Relaxed point defects in Te2SeO7 (Pmn21)

Each is one defect in a periodic cell, named by the atoms that it adds and removes. Nearby atoms may have rearranged, and its site needn't be the most stable one. Unless it was free, the lattice is the bulk crystal's, which may come from another functional.

Sc in place of one Te atom (O56ScSe8Te15, charge -1), loosely relaxed in r2SCAN+rVV10:
80
Lattice="8.5759 -7.3708 0 -8.5759 -7.3708 0 0 -7.3708 -9.5357" pbc="T T T"
Te 1.764 -13.469 -9.502
Te 6.815 -13.516 -9.453
O -4.759 -12.435 -9.485
Sc -6.832 -13.346 -9.332
O 4.271 -12.214 -9.214
O -0.011 -13.972 -8.883
O -0.116 -21.345 -8.771
O 4.172 -17.192 -8.629
O -4.237 -16.896 -8.636
O -1.426 -18.889 -8.363
O 1.316 -18.824 -8.398
O -1.39 -11.584 -8.423
O 1.342 -11.574 -8.355
O -2.487 -14.15 -7.91
O 2.432 -14.172 -7.875
O 5.941 -14.107 -7.859
O -6.166 -14.078 -7.598
Se -0.037 -18.667 -7.46
Se -0.048 -11.348 -7.455
Te -2.552 -8.604 -7.161
Te 2.475 -16.059 -7.134
Te -2.497 -16.014 -7.101
Te 2.542 -8.498 -7.077
O -0.035 -17.141 -6.851
O -0.073 -9.82 -6.879
O 4.246 -15.571 -6.522
O -4.226 -15.507 -6.425
O -0.051 -12.493 -6.248
O -0.006 -5.052 -6.241
O -5.657 -10.57 -5.982
O -2.905 -10.557 -6.013
O 2.971 -10.593 -5.997
O 5.71 -10.527 -5.96
O 1.825 -15.369 -5.498
O -1.757 -15.33 -5.483
O -1.855 -7.971 -5.522
O 1.937 -8.014 -5.317
Se -4.266 -10.772 -5.07
Se 4.317 -10.778 -5.059
Te 1.831 -13.472 -4.814
Te -1.754 -6.094 -4.758
Te 1.794 -6.096 -4.753
Te -1.697 -13.508 -4.671
O -4.27 -12.299 -4.481
O 4.368 -12.314 -4.483
O 0.018 -6.603 -4.156
O 0.091 -13.988 -4.108
O -4.25 -9.622 -3.88
O 4.298 -9.643 -3.845
O 1.416 -11.562 -3.709
O -1.371 -4.201 -3.588
O 1.362 -4.159 -3.606
O -1.293 -11.696 -3.419
O 2.621 -14.077 -3.217
O -2.4 -6.787 -3.122
O 2.462 -6.657 -3.059
O -2.348 -14.23 -3.032
Se 0.004 -3.981 -2.662
Se 0.153 -11.412 -2.621
Te -2.471 -8.672 -2.392
Te 2.482 -8.564 -2.411
Te 6.029 -8.694 -2.286
Te -6.019 -8.509 -2.329
O 0.093 -9.869 -2.08
O -0.03 -2.474 -2.028
O -4.197 -8.12 -1.767
O 4.256 -8.146 -1.728
O 0.006 -5.168 -1.493
O 0.333 -12.533 -1.419
O 2.759 -10.467 -1.319
O 5.486 -10.733 -1.229
O -5.659 -10.458 -1.189
O -2.922 -10.523 -1.24
O -1.739 -8.004 -0.761
O 1.796 -7.942 -0.752
O -6.57 -7.717 -0.774
O 6.644 -8.067 -0.613
Se 4.071 -10.863 -0.371
Se -4.285 -10.695 -0.276
Te -1.769 -6.156 -0.01

Sc in place of one Te atom (O56ScSe8Te15, charge +1), loosely relaxed in r2SCAN+rVV10:
80
Lattice="8.5759 -7.3708 0 -8.5759 -7.3708 0 0 -7.3708 -9.5357" pbc="T T T"
Te 6.771 -13.672 -9.502
Te 1.839 -13.487 -9.486
Sc -6.901 -13.155 -9.294
O -4.808 -12.356 -9.319
O 4.384 -12.141 -9.066
O 0.079 -14.031 -8.878
O -0.147 -21.291 -8.737
O 4.186 -17.087 -8.659
O 1.008 -18.506 -8.517
O -3.727 -16.789 -8.487
O -1.715 -19.044 -8.419
O -1.377 -11.71 -8.361
O 1.362 -11.657 -8.34
O -2.313 -14.489 -7.977
O 5.882 -14.254 -7.924
O 2.544 -14.208 -7.885
Se -0.379 -18.489 -7.639
O -0.802 -16.788 -7.542
O -6.295 -13.892 -7.492
Se -0.022 -11.421 -7.428
Te 2.521 -16.09 -7.157
Te -2.557 -8.714 -7.156
Te 2.482 -8.324 -7.076
Te -2.585 -16.052 -6.982
O -0.03 -9.881 -6.878
O 4.253 -15.637 -6.473
O -4.264 -15.398 -6.392
O -0.127 -19.125 -6.159
O -0.015 -12.557 -6.203
O 2.968 -10.561 -6.159
O 5.711 -10.439 -6.112
O -5.657 -10.609 -5.992
O -2.907 -10.6 -5.913
O 1.753 -15.437 -5.551
O -1.843 -7.985 -5.553
O -1.747 -15.438 -5.435
O 1.938 -7.989 -5.291
Se 4.255 -10.77 -5.174
Se -4.305 -10.793 -5.018
Te 1.84 -13.566 -4.859
Te -1.759 -6.095 -4.871
O 4.444 -12.326 -4.733
Te 1.823 -6.038 -4.708
Te -1.652 -13.523 -4.618
O -4.331 -12.316 -4.408
O 0.005 -6.55 -4.261
O 0.126 -14.05 -4.085
O 4.3 -9.705 -3.928
O -4.318 -9.64 -3.821
O 1.477 -11.625 -3.742
O -1.42 -4.233 -3.588
O -1.244 -11.758 -3.456
O 1.344 -4.199 -3.48
O 2.707 -14.145 -3.278
O -2.456 -6.77 -3.251
O -2.256 -14.286 -2.981
O 2.422 -6.662 -3.026
Se 0.217 -11.43 -2.669
Se -0.075 -4.043 -2.622
Te -2.429 -8.639 -2.538
Te 2.507 -8.589 -2.398
Te 6.078 -8.779 -2.307
O 0.127 -9.869 -2.195
Te -5.931 -8.42 -2.18
O -0.113 -2.577 -1.914
O 4.308 -8.187 -1.772
O -4.072 -8.077 -1.727
O -0.071 -5.298 -1.491
O 0.359 -12.512 -1.428
O -2.813 -10.529 -1.261
O 2.773 -10.492 -1.311
O 5.498 -10.791 -1.205
O -1.507 -7.977 -0.996
O -5.508 -10.193 -0.749
O 1.873 -7.967 -0.728
O -6.406 -7.484 -0.677
O 6.723 -8.207 -0.623
Se 4.086 -10.842 -0.342
Se -4.037 -10.651 -0.153
Te -1.636 -6.251 -0.079

Sc in place of one Te atom (O56ScSe8Te15, atomic moments summing to 0.9 μB), loosely relaxed in r2SCAN+rVV10:
80
Lattice="8.5759 -7.3708 0 -8.5759 -7.3708 0 0 -7.3708 -9.5357" pbc="T T T"
Te 6.795 -13.568 -9.466
Te 1.802 -13.468 -9.509
O -4.775 -12.413 -9.444
Sc -6.855 -13.265 -9.326
O 4.344 -12.188 -9.172
O 0.036 -13.996 -8.887
O -0.129 -21.309 -8.741
O 4.162 -17.155 -8.637
O -4.063 -16.866 -8.577
O -1.547 -18.917 -8.422
O 1.212 -18.703 -8.45
O -1.382 -11.643 -8.402
O 1.355 -11.613 -8.341
O -2.408 -14.298 -7.955
O 2.489 -14.184 -7.893
O 5.912 -14.153 -7.879
Se -0.171 -18.578 -7.556
O -6.2 -14.002 -7.56
Se -0.037 -11.378 -7.445
Te 2.49 -16.061 -7.151
Te -2.555 -8.641 -7.168
O -0.318 -16.953 -7.147
Te 2.525 -8.428 -7.081
Te -2.525 -16.045 -7.026
O -0.051 -9.845 -6.881
O 4.245 -15.595 -6.509
O -4.236 -15.467 -6.401
O -0.045 -12.521 -6.231
O 8.529 -12.151 -6.213
O 2.979 -10.58 -6.065
O -5.67 -10.578 -5.995
O -2.916 -10.578 -5.989
O 5.725 -10.495 -6.006
O 1.795 -15.386 -5.522
O -1.859 -7.975 -5.535
O -1.755 -15.361 -5.45
O 1.941 -8.004 -5.312
Se -4.291 -10.778 -5.063
Se 4.293 -10.773 -5.1
Te 1.837 -13.501 -4.838
Te -1.757 -6.09 -4.809
Te 1.807 -6.069 -4.747
Te -1.675 -13.491 -4.632
O 4.401 -12.321 -4.582
O -4.301 -12.304 -4.464
O 0.013 -6.583 -4.213
O 0.11 -13.999 -4.093
O 4.304 -9.672 -3.87
O -4.28 -9.627 -3.869
O 1.448 -11.575 -3.723
O -1.39 -4.215 -3.583
O 1.358 -4.175 -3.555
O -1.262 -11.714 -3.43
O 2.661 -14.095 -3.245
O -2.415 -6.78 -3.175
O 2.443 -6.656 -3.056
O -2.299 -14.241 -2.997
Se 0.193 -11.41 -2.635
Se -0.024 -4.003 -2.645
Te -2.455 -8.663 -2.46
Te 2.495 -8.571 -2.414
Te 6.053 -8.723 -2.285
Te -5.986 -8.473 -2.277
O 0.11 -9.861 -2.12
O -0.058 -2.517 -1.974
O -4.148 -8.106 -1.759
O 4.277 -8.153 -1.75
O -0.019 -5.226 -1.495
O 0.358 -12.519 -1.42
O -2.864 -10.514 -1.257
O 2.77 -10.478 -1.329
O 5.498 -10.746 -1.214
O -5.605 -10.378 -1.048
O -1.642 -7.999 -0.858
O 1.829 -7.947 -0.75
O -6.505 -7.635 -0.734
O 6.671 -8.119 -0.605
Se 4.077 -10.853 -0.367
Se -4.181 -10.676 -0.244
Te -1.699 -6.196 -0.056
